Relaxed structures: NiSi on Si(111), with segregated Sn

The contact is strained to fit the semiconductor's face, in one or more orientations, and the learned potential PET-MAD chose the terminations. DFT then relaxed each cell, with the semiconductor's middle held.

A periodic cell with two interfaces (Ni60Si190Sn4), relaxed in r2SCAN:
254
Lattice="0 6.6622 0 -15.3857 0 0 -2.5788 2.2634 41.3322" pbc="T T T"
Si -13.462 3.331 1.178
Si -9.616 3.331 1.178
Si -5.77 3.331 1.178
Si -1.923 3.331 1.178
Si -15.386 6.662 1.178
Si -11.539 6.662 1.178
Si -7.693 6.662 1.178
Si -3.846 6.662 1.178
Si -13.462 1.11 1.963
Si -9.616 1.11 1.963
Si -5.77 1.11 1.963
Si -1.923 1.11 1.963
Si -15.386 4.441 1.963
Si -11.539 4.441 1.963
Si -7.693 4.441 1.963
Si -3.846 4.441 1.963
Si -13.462 1.11 4.318
Si -9.616 1.11 4.318
Si -5.77 1.11 4.318
Si -1.923 1.11 4.318
Si -15.386 4.441 4.318
Si -11.539 4.441 4.318
Si -7.693 4.441 4.318
Si -3.846 4.441 4.318
Si -15.386 2.221 5.104
Si -11.539 2.221 5.104
Si -7.693 2.221 5.104
Si -3.846 2.221 5.104
Si -13.462 5.552 5.104
Si -9.616 5.552 5.104
Si -5.77 5.552 5.104
Si -1.923 5.552 5.104
Si -1.915 5.538 7.447
Si -15.392 2.216 7.472
Si -11.54 2.228 7.48
Si -7.695 2.227 7.458
Si -3.81 2.217 7.453
Si -13.465 5.534 7.453
Si -9.634 5.569 7.481
Si -5.767 5.564 7.451
Si -5.743 3.326 8.166
Si -15.379 6.639 8.22
Si -3.826 6.649 8.221
Si -13.475 3.317 8.27
Si -9.606 3.346 8.271
Si -1.912 3.343 8.297
Si -11.581 6.669 8.276
Si -7.695 6.668 8.254
Si -5.7 3.333 10.487
Si -13.506 3.315 10.64
Si -9.578 3.362 10.649
Si -15.386 6.623 10.563
Si -3.827 6.634 10.57
Si -7.692 6.662 10.622
Si -1.916 3.362 10.683
Si -11.652 6.682 10.656
Si -9.675 1.103 11.304
Si -5.735 1.128 11.282
Si -1.889 1.097 11.311
Si -11.562 4.435 11.372
Si -7.561 4.428 11.354
Si -13.599 1.12 11.522
Si -3.878 4.442 11.463
Si -15.375 4.458 11.525
Si -1.649 1.12 13.628
Si -6.989 4.471 13.636
Si -11.842 4.456 13.698
Sn -5.003 1.143 13.761
Si -4.1 4.465 13.84
Si -14.251 1.135 13.862
Sn -9.802 1.133 13.873
Si -15.086 4.464 13.919
Si -9.431 4.471 14.209
Ni -13.37 5.849 14.745
Ni -3.063 2.605 14.752
Ni -13.37 3.072 14.764
Ni -3.067 6.314 14.759
Ni -8.111 2.761 14.851
Ni -8.104 6.175 14.856
Ni -15.861 2.583 15.127
Ni -15.86 6.342 15.131
Ni -5.608 3.166 15.197
Ni -5.604 5.778 15.201
Ni -10.813 2.984 15.377
Ni -10.818 5.948 15.378
Si -1.947 4.461 15.59
Si -12.356 1.133 15.739
Si -7.058 1.139 15.969
Si -2.143 1.131 16.16
Si -12.429 4.465 16.245
Si -7.28 4.467 16.152
Si -14.299 2.811 16.88
Si -9.107 2.778 16.917
Si -3.984 2.817 16.858
Si -14.296 6.119 16.875
Si -3.984 6.113 16.863
Si -9.107 6.153 16.918
Ni -15.796 1.131 17.537
Ni -10.743 1.133 17.477
Ni -15.896 4.465 17.477
Ni -5.537 1.132 17.587
Ni -10.671 4.465 17.592
Ni -5.513 4.464 17.563
Ni -13.288 1.132 18.134
Ni -8.122 1.135 18.228
Ni -3.009 4.463 18.173
Ni -3.032 1.137 18.274
Ni -13.325 4.468 18.3
Ni -8.141 4.465 18.259
Si -11.695 2.777 18.79
Si -6.517 2.802 18.812
Si -1.433 2.81 18.783
Si -6.517 6.126 18.812
Si -1.436 6.119 18.783
Si -11.693 6.153 18.793
Si -14.95 1.132 19.699
Si -9.809 1.134 19.707
Si -4.642 4.464 19.727
Si -4.693 1.135 19.785
Si -14.999 4.466 19.751
Si -9.842 4.465 19.751
Ni -13.36 2.78 20.334
Ni -8.21 2.822 20.322
Ni -8.21 6.108 20.32
Ni -13.361 6.15 20.336
Ni -3.081 2.776 20.359
Ni -3.082 6.155 20.36
Ni -15.921 2.782 20.994
Ni -10.786 2.784 20.991
Ni -5.637 2.82 21.009
Ni -15.922 6.147 20.997
Ni -10.786 6.146 20.992
Ni -5.636 6.109 21.007
Si -7.245 7.796 21.54
Si -12.404 4.465 21.565
Si -7.219 4.465 21.621
Si -2.171 4.465 21.593
Si -12.393 7.796 21.63
Si -2.113 7.797 21.652
Si -14.258 2.779 22.54
Si -9.09 2.798 22.509
Si -9.089 6.134 22.508
Si -14.259 6.151 22.544
Si -3.988 2.814 22.572
Si -3.987 6.116 22.572
Ni -15.878 4.461 23.039
Ni -10.709 4.466 23.058
Ni -10.691 7.795 23.106
Ni -5.589 7.794 23.06
Ni -5.573 4.466 23.184
Ni -15.848 7.798 23.209
Ni -13.23 4.464 23.736
Ni -8.1 7.798 23.736
Ni -8.091 4.467 23.768
Ni -2.967 7.798 23.814
Ni -3.061 4.466 23.871
Ni -13.308 7.798 23.853
Si -11.673 2.778 24.413
Si -11.673 6.151 24.414
Si -16.85 2.81 24.468
Si -6.554 2.812 24.472
Si -16.851 6.118 24.462
Si -6.552 6.117 24.477
Si -14.984 4.465 25.091
Si -9.852 4.463 25.18
Si -4.708 7.799 25.177
Si -9.624 7.792 25.353
Si -14.91 7.797 25.604
Si -4.527 4.469 25.729
Ni -13.378 2.98 25.956
Ni -13.374 5.949 25.957
Ni -8.171 3.155 26.13
Ni -8.175 5.761 26.133
Ni -3.035 2.594 26.202
Ni -3.037 6.34 26.205
Ni -10.666 2.754 26.475
Ni -10.672 6.171 26.48
Ni -5.634 2.612 26.577
Ni -15.927 3.081 26.593
Ni -15.926 5.857 26.575
Ni -5.63 6.328 26.584
Si -11.991 4.46 27.123
Si -2.26 4.466 27.415
Si -6.667 4.466 27.487
Si -16.817 7.794 27.471
Sn -12.359 7.797 27.462
Si -14.395 4.473 27.637
Sn -7.586 7.788 27.567
Si -9.553 4.459 27.697
Si -4.202 7.809 27.702
Si -2.562 4.469 29.806
Si -16.172 7.807 29.812
Si -6.447 4.485 29.866
Si -14.132 4.493 29.963
Si -10.13 4.499 29.977
Si -12.246 7.825 30.031
Si -8.308 7.799 30.048
Si -4.462 7.831 30.019
Si -4.488 5.566 30.648
Si -14.224 2.245 30.676
Si -10.263 2.266 30.712
Si -16.078 5.61 30.692
Si -12.148 5.565 30.684
Si -6.4 2.293 30.759
Si -2.572 2.304 30.77
Si -8.27 5.594 30.843
Si -4.486 5.584 33.035
Si -14.154 2.257 33.056
Si -10.268 2.259 33.079
Si -6.399 2.278 33.109
Si -2.568 2.287 33.112
Si -16.048 5.61 33.062
Si -12.178 5.581 33.062
Si -8.316 5.601 33.165
Si -16.039 3.392 33.879
Si -12.208 3.358 33.851
Si -8.34 3.362 33.881
Si -4.489 3.389 33.885
Si -14.113 6.698 33.852
Si -10.268 6.7 33.875
Si -6.384 6.709 33.878
Si -2.581 6.71 33.86
Si -16.041 3.374 36.229
Si -12.195 3.374 36.229
Si -8.349 3.374 36.229
Si -4.502 3.374 36.229
Si -14.118 6.705 36.229
Si -10.272 6.705 36.229
Si -6.425 6.705 36.229
Si -2.579 6.705 36.229
Si -14.118 4.484 37.014
Si -10.272 4.484 37.014
Si -6.425 4.484 37.014
Si -2.579 4.484 37.014
Si -16.041 7.815 37.014
Si -12.195 7.815 37.014
Si -8.349 7.815 37.014
Si -4.502 7.815 37.014
Si -14.118 4.484 39.369
Si -10.272 4.484 39.369
Si -6.425 4.484 39.369
Si -2.579 4.484 39.369
Si -16.041 7.815 39.369
Si -12.195 7.815 39.369
Si -8.349 7.815 39.369
Si -4.502 7.815 39.369
Si -14.118 2.263 40.154
Si -10.272 2.263 40.154
Si -6.425 2.263 40.154
Si -2.579 2.263 40.154
Si -16.041 5.595 40.154
Si -12.195 5.595 40.154
Si -8.349 5.595 40.154
Si -4.502 5.595 40.154

A periodic cell with two interfaces (Ni32Si86Sn2), relaxed in r2SCAN:
120
Lattice="0 6.6622 0 -7.6929 0 0 3.4876 1.6432 37.7726" pbc="T T T"
Si -5.77 3.331 1.178
Si -1.923 3.331 1.178
Si -3.846 6.662 1.178
Si 0 6.662 1.178
Si -5.77 1.11 1.963
Si -1.923 1.11 1.963
Si -3.846 4.441 1.963
Si 0 4.441 1.963
Si -5.77 1.11 4.318
Si -1.923 1.11 4.318
Si -3.846 4.441 4.318
Si 0 4.441 4.318
Si -3.846 2.221 5.104
Si 0 2.221 5.104
Si -5.77 5.552 5.104
Si -1.923 5.552 5.104
Si -0.005 2.205 7.448
Si -1.89 5.584 7.411
Si -3.924 2.24 7.482
Si -5.769 5.548 7.53
Si -1.946 3.341 8.076
Si -3.799 6.667 8.225
Si 0 6.667 8.297
Si -5.861 3.335 8.398
Si -2.983 6.803 10.404
Sn -1.956 3.268 10.622
Si -0.638 6.679 10.574
Si -6.298 3.327 10.783
Ni -0.232 1.815 11.991
Ni -0.246 4.836 11.967
Ni -4.153 3.322 12.117
Si -5.662 1.559 12.279
Si -5.662 5.092 12.27
Ni -4.072 6.659 12.283
Si -2.562 1.681 12.806
Si -2.56 4.965 12.758
Si -0.584 6.651 13.448
Si -0.646 3.332 13.655
Si -5.17 3.334 14.194
Si -5.12 6.655 14.32
Ni 0.931 1.637 14.355
Ni 0.928 5.017 14.354
Ni -2.803 6.648 14.418
Ni -2.881 3.333 14.453
Ni -4.514 1.697 15.829
Ni -4.514 4.96 15.831
Ni -0.632 6.659 15.795
Ni -0.615 3.325 15.881
Si -2.237 1.657 15.994
Si -2.233 4.994 15.998
Si 0.931 1.655 16.621
Si 0.928 5 16.62
Si -4.845 3.326 17.394
Si -4.824 6.661 17.369
Si -1.669 3.326 17.995
Si -1.648 6.66 17.97
Ni -3.26 1.656 18.143
Ni -3.259 4.997 18.141
Ni 0.608 3.325 18.202
Ni 0.619 6.662 18.193
Ni -1.015 1.66 19.578
Ni -4.83 3.324 19.629
Ni -1.004 4.996 19.569
Ni -4.829 6.665 19.628
Si 1.252 1.661 19.802
Si 1.273 4.995 19.775
Si -3.265 1.66 20.402
Si -3.244 4.995 20.377
Si -1.322 3.321 21.15
Si -1.325 6.665 21.149
Si 1.84 3.327 21.773
Si 1.845 6.664 21.779
Ni -3.571 3.36 21.939
Ni 0.224 4.996 21.891
Ni -3.571 6.625 21.942
Ni 0.241 1.662 21.977
Ni -5.192 4.986 23.316
Ni -5.269 1.676 23.351
Si -2.95 1.667 23.448
Ni -1.307 3.305 23.416
Ni -1.31 6.683 23.413
Si -2.902 4.987 23.575
Si 0.269 4.989 24.117
Si 0.208 1.67 24.324
Si 2.188 3.357 25.016
Si 2.186 6.641 24.959
Ni -3.995 1.658 25.487
Si -2.407 3.228 25.501
Si -2.403 6.762 25.491
Ni -3.914 5.003 25.655
Ni -0.126 3.483 25.805
Ni -0.142 6.506 25.779
Si -1.764 4.991 26.987
Si 0.27 1.64 27.199
Sn 1.587 5.06 27.15
Si -5.079 1.499 27.368
Si -2.196 4.974 29.373
Si -4.255 1.639 29.545
Si -0.362 1.64 29.476
Si 1.584 4.966 29.696
Si -2.285 2.76 30.242
Si -4.131 6.068 30.291
Si -0.357 6.101 30.325
Si 1.529 2.722 30.361
Si -2.282 2.754 32.669
Si 1.564 2.754 32.669
Si -4.205 6.085 32.669
Si -0.359 6.085 32.669
Si -4.205 3.864 33.454
Si -0.359 3.864 33.454
Si -2.282 7.195 33.454
Si 1.564 7.195 33.454
Si -4.205 3.864 35.81
Si -0.359 3.864 35.81
Si -2.282 7.195 35.81
Si 1.564 7.195 35.81
Si -4.205 1.643 36.595
Si -0.359 1.643 36.595
Si -2.282 4.974 36.595
Si 1.564 4.974 36.595

A periodic cell with two interfaces (Ni39Si134Sn2), relaxed in r2SCAN:
175
Lattice="0 6.6622 0 -11.5393 0 0 -5.598 0.5095 37.8987" pbc="T T T"
Si -9.616 3.331 1.178
Si -5.77 3.331 1.178
Si -1.923 3.331 1.178
Si -11.539 6.662 1.178
Si -7.693 6.662 1.178
Si -3.846 6.662 1.178
Si -9.616 1.11 1.963
Si -5.77 1.11 1.963
Si -1.923 1.11 1.963
Si -11.539 4.441 1.963
Si -7.693 4.441 1.963
Si -3.846 4.441 1.963
Si -9.616 1.11 4.318
Si -5.77 1.11 4.318
Si -1.923 1.11 4.318
Si -11.539 4.441 4.318
Si -7.693 4.441 4.318
Si -3.846 4.441 4.318
Si -11.539 2.221 5.104
Si -7.693 2.221 5.104
Si -3.846 2.221 5.104
Si -9.616 5.552 5.104
Si -5.77 5.552 5.104
Si -1.923 5.552 5.104
Si -9.628 5.537 7.444
Si -11.56 2.234 7.452
Si -7.719 2.209 7.462
Si -3.899 2.203 7.462
Si -5.805 5.514 7.492
Si -1.944 5.56 7.47
Si -1.982 3.322 8.198
Si -11.533 6.674 8.201
Si -7.725 6.651 8.242
Si -9.634 3.324 8.259
Si -5.808 3.283 8.317
Si -3.893 6.644 8.272
Si -1.982 3.384 10.534
Si -11.468 6.743 10.544
Si -9.622 3.36 10.622
Si -7.798 6.647 10.589
Si -3.791 6.786 10.631
Si -5.923 3.389 10.7
Si -11.59 4.5 11.177
Si -1.8 1.185 11.365
Si -3.949 4.468 11.401
Si -9.581 1.181 11.506
Si -5.999 1.019 11.645
Si -7.817 4.51 11.599
Ni -4.674 2.635 12.648
Ni -4.542 6.308 12.706
Ni -10.667 1.147 13.454
Sn -12.401 4.506 13.586
Si -13.024 1.158 13.729
Ni -8.17 1.202 13.858
Ni -8.106 4.448 13.882
Si -6.536 6.175 13.879
Si -6.497 2.784 14.059
Si -4.395 4.492 14.064
Si -4.264 1.166 14.314
Si -9.627 6.077 14.419
Si -9.661 2.891 14.46
Ni -2.768 2.93 14.514
Ni -2.744 6.058 14.535
Ni -11.804 2.64 15.159
Ni -11.785 6.342 15.169
Ni -6.241 4.53 15.614
Ni -6.275 1.11 15.662
Si -8.494 1.16 16.159
Si -8.437 4.489 16.188
Ni -3.766 4.481 16.356
Ni -3.752 1.181 16.451
Si -13.622 2.817 16.63
Si -11.575 4.49 16.588
Si -13.62 6.171 16.639
Si -11.597 1.162 16.803
Ni -9.905 2.843 16.887
Ni -9.899 6.135 16.87
Si -5.221 2.838 16.987
Si -5.189 6.151 16.99
Ni -7.396 2.802 17.497
Ni -7.401 6.187 17.5
Ni -13.396 4.49 18.176
Ni -13.419 1.165 18.256
Si -4.051 4.494 18.698
Si -4.089 1.178 18.756
Ni -10.879 4.485 18.789
Ni -10.873 1.173 18.871
Si -9.202 2.828 19.032
Si -9.202 6.16 19.026
Si -7.182 1.171 19.12
Si -7.173 4.492 19.064
Ni -5.526 6.149 19.324
Ni -5.512 2.858 19.383
Si -12.331 2.855 19.51
Si -12.308 6.132 19.478
Ni -2.989 2.821 20.038
Ni -14.495 6.186 20.022
Ni -9.007 1.157 20.625
Ni -8.966 4.496 20.577
Si -11.272 1.16 21.177
Si -11.112 4.512 21.203
Ni -6.482 4.518 21.23
Ni -6.501 1.202 21.257
Si -4.818 6.217 21.42
Si -4.817 2.836 21.581
Si -14.332 4.506 21.607
Si -14.206 1.174 21.714
Ni -12.662 2.891 21.822
Ni -12.603 6.071 21.831
Si -7.929 2.861 21.968
Si -7.987 6.185 21.974
Ni -10.125 2.738 22.361
Ni -10.228 6.35 22.607
Ni -4.528 1.048 23.046
Ni -4.625 4.678 23.031
Si -6.763 4.576 23.583
Ni -13.764 4.276 23.783
Ni -13.83 1.678 24.039
Si -11.879 2.808 24.025
Si -10.145 4.488 23.956
Sn -6.748 1.197 24.14
Si -9.788 1.356 24.241
Ni -8.366 3.16 24.246
Si -12.418 6.279 24.163
Ni -8.412 5.959 24.277
Si -4.265 2.914 24.398
Si -14.926 6.199 24.404
Si -13.361 2.71 26.297
Si -9.374 2.764 26.368
Si -11.514 6.096 26.419
Si -5.419 2.814 26.539
Si -7.627 6.095 26.453
Si -15.261 6.1 26.697
Si -11.386 3.824 27.125
Si -7.435 3.868 27.238
Si -9.545 0.537 27.251
Si -5.675 0.569 27.3
Si -13.334 0.574 27.375
Si -15.106 3.88 27.429
Si -9.489 0.539 29.633
Si -11.362 3.857 29.551
Si -7.497 3.862 29.617
Si -5.634 0.544 29.661
Si -13.289 0.557 29.709
Si -15.167 3.875 29.748
Si -7.557 1.645 30.432
Si -11.373 1.67 30.448
Si -13.238 4.98 30.45
Si -9.442 4.963 30.399
Si -5.592 4.976 30.439
Si -15.233 1.635 30.454
Si -15.214 1.62 32.795
Si -11.368 1.62 32.795
Si -7.521 1.62 32.795
Si -13.291 4.951 32.795
Si -9.444 4.951 32.795
Si -5.598 4.951 32.795
Si -13.291 2.73 33.58
Si -9.444 2.73 33.58
Si -5.598 2.73 33.58
Si -15.214 6.061 33.58
Si -11.368 6.061 33.58
Si -7.521 6.061 33.58
Si -13.291 2.73 35.936
Si -9.444 2.73 35.936
Si -5.598 2.73 35.936
Si -15.214 6.061 35.936
Si -11.368 6.061 35.936
Si -7.521 6.061 35.936
Si -13.291 0.509 36.721
Si -9.444 0.509 36.721
Si -5.598 0.509 36.721
Si -15.214 3.841 36.721
Si -11.368 3.841 36.721
Si -7.521 3.841 36.721

A periodic cell with two interfaces (Ni23Si63Sn2), relaxed in r2SCAN:
88
Lattice="0 6.6622 0 -5.7697 -3.3311 0 -1.7916 0.2609 36.9828" pbc="T T T"
Si -3.846 0 1.178
Si -5.77 3.331 1.178
Si -1.923 3.331 1.178
Si -5.77 1.11 1.963
Si -1.923 1.11 1.963
Si -3.846 4.442 1.963
Si -5.77 1.11 4.318
Si -1.923 1.11 4.318
Si -3.846 4.442 4.318
Si -5.77 -1.11 5.104
Si -3.846 2.221 5.104
Si -1.923 5.552 5.104
Si -5.785 -1.125 7.446
Si -3.847 2.197 7.44
Si -1.897 5.512 7.509
Si -3.843 -0.041 8.221
Si -1.937 3.247 8.342
Si -5.707 3.351 8.297
Si -4.924 3.925 10.522
Si -3.836 -0.22 10.563
Si -2.839 2.774 10.617
Sn -0.611 4.593 10.589
Ni -5.458 -0.961 11.98
Ni -2.572 0.911 12.01
Ni -2.859 4.834 11.97
Ni -5.893 3.099 12.31
Si -4.693 1.18 12.888
Si -1.779 2.844 12.866
Si -1.883 -0.516 13.666
Si -4.647 4.45 13.651
Ni -5.79 -0.259 14.495
Ni -2.927 1.419 14.525
Ni -2.575 4.15 14.568
Ni -5.494 2.503 14.66
Si -3.707 -0.56 15.473
Si -0.814 1.114 15.482
Si -3.712 2.774 16.177
Si -0.822 4.418 16.168
Ni -2.59 0.84 17.047
Ni -5.457 -0.823 17.056
Ni -5.822 3.064 17.118
Ni -2.931 4.733 17.124
Si -4.696 1.138 18.017
Si -1.804 2.807 18.003
Si -4.692 4.46 18.694
Si -1.806 6.133 18.698
Ni -5.815 -0.26 19.592
Ni -2.929 1.396 19.589
Ni -5.477 2.51 19.647
Ni -2.585 4.171 19.664
Si -6.593 -2.238 20.512
Si -3.706 -0.566 20.556
Si -6.616 1.112 21.231
Si -3.7 2.773 21.216
Ni -5.515 -0.845 22.066
Ni -2.544 0.864 22.124
Ni -5.807 3.107 22.215
Ni -2.942 4.686 22.223
Si -4.698 1.224 22.938
Si -1.839 2.816 23.207
Si -1.817 6.049 23.726
Si -4.681 4.474 23.802
Ni -5.603 -0.169 24.416
Ni -3.152 1.15 24.607
Ni -5.453 2.49 24.835
Si -1.702 2.717 25.645
Si -3.817 -0.843 25.715
Si -3.82 3.507 26.182
Sn -1.38 0.241 26.354
Si -5.557 0.716 26.403
Si -3.749 3.555 28.607
Si -5.645 0.295 28.718
Si -1.803 0.233 28.878
Si -5.612 -1.962 29.501
Si -3.733 1.388 29.528
Si -1.834 4.652 29.517
Si -5.638 -1.96 31.879
Si -3.715 1.371 31.879
Si -1.792 4.702 31.879
Si -3.715 -0.849 32.665
Si -5.638 2.482 32.665
Si -1.792 2.482 32.665
Si -3.715 -0.849 35.02
Si -5.638 2.482 35.02
Si -1.792 2.482 35.02
Si -5.638 0.261 35.805
Si -1.792 0.261 35.805
Si -3.715 3.592 35.805
